Relaxed structures: I4/mcm CoSn2(100) on P-4m2 AlGaAs2(100) [zincblende (110)]

2 cells of CoSn2(100) on 3 of AlGaAs2(100), with [001] along [001]; the film is strained by +4.7% and −4.7% in the plane and +0.2% along its normal. The learned potential PET-MAD placed the film on the substrate, for up to three pairs of terminations. DFT then relaxed up to 6 Å on each side of the interface, with the rest of the substrate held and the rest of the film rigid, and the same atoms of each slab alone.

The interface (18 Al, 36 As, 16 Co, 18 Ga and 32 Sn atoms), relaxed in r2SCAN+rVV10:
120
Lattice="0 5.6719 0 -11.9877 0 0 0 0 50.4" pbc="T T F"
As -9.993 4.082 7.193
As -5.997 4.082 7.193
As -2.001 4.082 7.193
Ga -7.995 5.254 7.885
Ga -3.999 5.254 7.885
Ga -0.003 5.254 7.885
Al -9.99 2.846 9.324
Al -5.994 2.846 9.324
Al -1.998 2.846 9.324
As -7.994 1.431 9.442
As -3.998 1.431 9.442
As -0.002 1.431 9.442
As -9.987 4.216 11.397
As -5.991 4.216 11.397
As -1.995 4.216 11.397
Ga -11.984 5.653 11.44
Ga -7.988 5.653 11.44
Ga -3.992 5.653 11.44
As -7.992 1.421 13.418
As -3.996 1.421 13.418
As 0 1.421 13.418
Al -9.99 2.836 13.418
Al -5.994 2.836 13.418
Al -1.998 2.836 13.418
Ga -7.992 0 15.416
Ga -3.996 0 15.416
Ga 0 0 15.416
As -9.99 4.251 15.416
As -5.994 4.251 15.416
As -1.998 4.251 15.416
As -7.992 1.421 17.414
As -3.996 1.421 17.414
As 0 1.421 17.414
Al -9.99 2.836 17.414
Al -5.994 2.836 17.414
Al -1.998 2.836 17.414
Ga -7.992 0 19.412
Ga -3.996 0 19.412
Ga 0 0 19.412
As -9.99 4.251 19.412
As -5.994 4.251 19.412
As -1.998 4.251 19.412
As -7.992 1.421 21.41
As -3.996 1.421 21.41
As 0 1.421 21.41
Al -9.99 2.836 21.41
Al -5.994 2.836 21.41
Al -1.998 2.836 21.41
Ga -7.992 0 23.408
Ga -3.996 0 23.408
Ga 0 0 23.408
As -9.99 4.251 23.408
As -5.994 4.251 23.408
As -1.998 4.251 23.408
As -11.968 1.447 25.361
As -8.012 1.402 25.427
As -4.007 1.427 25.389
Al -6.011 2.838 25.417
Al -2.001 2.818 25.378
Al -9.981 2.858 25.455
Ga -11.95 0.016 27.313
As -1.944 4.281 27.318
As -6 4.315 27.391
Ga -8.092 5.602 27.406
Ga -3.945 5.669 27.369
As -10.061 4.153 27.567
As -3.881 1.65 29.213
As -8.061 1.517 29.275
Al -6.021 2.864 29.338
Al -1.73 2.895 29.304
As -0.045 1.116 29.45
Al -10.219 2.75 29.748
Sn -0.255 4.442 31.212
Sn -8.816 1.067 31.748
Sn -3.252 1.121 31.699
Sn -6.026 4.11 31.693
Co -10.553 2.822 32.499
Co -10.645 5.495 32.932
Co -4.596 2.648 33.213
Co -4.632 5.461 33.208
Sn -0.617 1.388 33.263
Sn -8.544 4.062 33.468
Sn -6.66 1.251 33.687
Sn -2.58 4.074 33.739
Sn -11.651 4.05 34.736
Sn -9.67 1.297 34.8
Sn -3.491 1.212 34.983
Sn -5.784 4.053 34.962
Co -7.685 5.517 35.849
Co -7.693 2.616 35.875
Co -1.588 2.662 35.855
Co -1.617 5.426 35.92
Sn -11.639 1.213 36.957
Sn -5.646 1.213 36.957
Sn -9.635 4.058 36.958
Sn -3.641 4.058 36.958
Sn -8.645 1.215 37.98
Sn -2.651 1.215 37.98
Sn -6.637 4.056 37.98
Sn -0.643 4.056 37.98
Co -10.637 2.637 39.008
Co -4.643 2.637 39.008
Co -10.639 5.474 39.008
Co -4.646 5.474 39.008
Sn -6.569 1.221 40.038
Sn -0.576 1.221 40.038
Sn -8.712 4.056 40.035
Sn -2.718 4.056 40.035
Sn -9.703 1.219 41.374
Sn -3.709 1.219 41.374
Sn -11.574 4.056 41.371
Sn -5.58 4.056 41.371
Co -7.642 2.639 41.878
Co -1.648 2.639 41.878
Co -7.641 5.474 41.879
Co -1.647 5.474 41.879
Sn -6.066 1.222 43.269
Sn -0.073 1.222 43.269
Sn -9.209 4.054 43.276
Sn -3.216 4.054 43.276

The strained slab of I4/mcm CoSn2(100) alone (16 Co and 32 Sn atoms), relaxed in r2SCAN+rVV10:
48
Lattice="0 5.6719 0 -11.9877 0 0 0 0 25.6" pbc="T T F"
Sn -9.077 1.227 6.946
Sn -3.084 1.226 6.946
Sn -6.197 4.062 6.946
Sn -0.203 4.063 6.946
Co -10.634 2.645 8.338
Co -4.64 2.644 8.338
Co -10.634 5.48 8.337
Co -4.64 5.48 8.337
Sn -6.682 1.226 8.908
Sn -0.688 1.226 8.907
Sn -8.592 4.063 8.908
Sn -2.599 4.063 8.908
Sn -9.554 1.227 10.197
Sn -3.56 1.227 10.197
Sn -11.715 4.061 10.197
Sn -5.721 4.061 10.198
Co -7.637 2.644 11.23
Co -1.643 2.644 11.23
Co -7.638 5.48 11.226
Co -1.644 5.48 11.226
Sn -11.636 1.221 12.294
Sn -5.642 1.221 12.294
Sn -9.632 4.066 12.295
Sn -3.638 4.066 12.295
Sn -8.641 1.223 13.316
Sn -2.648 1.223 13.316
Sn -6.634 4.064 13.316
Sn -0.64 4.064 13.316
Co -10.634 2.645 14.345
Co -4.64 2.645 14.345
Co -10.636 5.482 14.345
Co -4.642 5.482 14.345
Sn -6.566 1.229 15.374
Sn -0.572 1.229 15.374
Sn -8.709 4.064 15.372
Sn -2.715 4.064 15.372
Sn -9.699 1.227 16.711
Sn -3.705 1.227 16.711
Sn -11.571 4.064 16.708
Sn -5.577 4.064 16.708
Co -7.638 2.647 17.214
Co -1.645 2.647 17.214
Co -7.638 5.481 17.215
Co -1.644 5.481 17.215
Sn -6.063 1.23 18.606
Sn -0.069 1.23 18.606
Sn -9.206 4.062 18.612
Sn -3.212 4.062 18.612

The interface (18 Al, 36 As, 16 Co, 18 Ga and 32 Sn atoms), relaxed in r2SCAN+rVV10:
120
Lattice="0 5.6719 0 -11.9877 0 0 0 0 50.4" pbc="T T F"
As -8.001 1.241 7.064
As -4.005 1.241 7.064
As -0.009 1.241 7.064
Al -9.998 2.427 7.721
Al -6.002 2.427 7.721
Al -2.006 2.427 7.721
Ga -7.992 0.022 9.211
Ga -3.996 0.022 9.211
Ga 0 0.022 9.211
As -9.991 4.26 9.303
As -5.995 4.26 9.303
As -1.999 4.26 9.303
As -7.995 1.405 11.278
As -3.999 1.405 11.278
As -0.003 1.405 11.278
Al -9.992 2.828 11.303
Al -5.996 2.828 11.303
Al -2 2.828 11.303
Ga -7.992 0 13.289
Ga -3.996 0 13.289
Ga 0 0 13.289
As -9.99 4.251 13.289
As -5.994 4.251 13.289
As -1.998 4.251 13.289
As -7.992 1.421 15.287
As -3.996 1.421 15.287
As 0 1.421 15.287
Al -9.99 2.836 15.287
Al -5.994 2.836 15.287
Al -1.998 2.836 15.287
Ga -7.992 0 17.285
Ga -3.996 0 17.285
Ga 0 0 17.285
As -9.99 4.251 17.285
As -5.994 4.251 17.285
As -1.998 4.251 17.285
As -7.992 1.421 19.282
As -3.996 1.421 19.282
As 0 1.421 19.282
Al -9.99 2.836 19.282
Al -5.994 2.836 19.282
Al -1.998 2.836 19.282
Ga -7.992 0 21.28
Ga -3.996 0 21.28
Ga 0 0 21.28
As -9.99 4.251 21.28
As -5.994 4.251 21.28
As -1.998 4.251 21.28
As -7.992 1.421 23.278
As -3.996 1.421 23.278
As 0 1.421 23.278
Al -9.99 2.836 23.278
Al -5.994 2.836 23.278
Al -1.998 2.836 23.278
As -2.003 4.267 25.245
Ga -11.979 5.646 25.234
Ga -7.979 0 25.287
Ga -4.01 0.002 25.279
As -9.978 4.235 25.303
As -5.995 4.231 25.304
As -0.04 1.429 27.211
Al -2.029 2.878 27.246
As -7.979 1.417 27.302
As -3.976 1.432 27.268
Al -9.996 2.778 27.295
Al -5.967 2.845 27.344
Ga -0.104 5.274 28.765
As -5.911 4.427 29.241
Ga -8.073 0.001 29.302
Ga -3.765 0.046 29.275
As -10.039 4.135 29.345
As -2.006 3.99 29.403
Sn -2.667 0.955 31.637
Sn -8.334 0.945 31.743
Sn -5.639 3.66 31.745
Sn -11.354 3.692 31.776
Co -1 2.257 33.037
Co -0.998 5.187 33.043
Co -6.99 2.308 33.281
Co -6.98 5.134 33.299
Sn -10.882 0.873 33.512
Sn -3.04 3.74 33.47
Sn -9.049 3.741 33.737
Sn -4.918 0.871 33.751
Sn -2.024 0.89 34.959
Sn -11.983 3.722 34.958
Sn -8.108 0.895 35.061
Sn -5.855 3.712 35.065
Co -10.012 2.333 35.984
Co -3.957 2.29 36.002
Co -10.015 5.129 35.986
Co -3.962 5.153 36.004
Sn -11.976 0.894 37.077
Sn -5.982 0.894 37.077
Sn -7.987 3.721 37.076
Sn -1.993 3.721 37.076
Sn -8.978 0.892 38.098
Sn -2.984 0.892 38.098
Sn -10.986 3.723 38.098
Sn -4.992 3.723 38.098
Co -6.987 2.31 39.127
Co -0.993 2.31 39.127
Co -6.984 5.144 39.127
Co -0.99 5.144 39.127
Sn -11.053 0.892 40.153
Sn -5.059 0.892 40.153
Sn -8.911 3.729 40.156
Sn -2.917 3.729 40.156
Sn -7.921 0.892 41.49
Sn -1.927 0.892 41.49
Sn -6.05 3.727 41.493
Sn -0.056 3.727 41.493
Co -9.982 2.309 41.997
Co -3.988 2.309 41.997
Co -9.983 5.147 41.996
Co -3.989 5.147 41.996
Sn -11.55 0.89 43.394
Sn -5.556 0.89 43.394
Sn -8.408 3.73 43.388
Sn -2.414 3.73 43.388
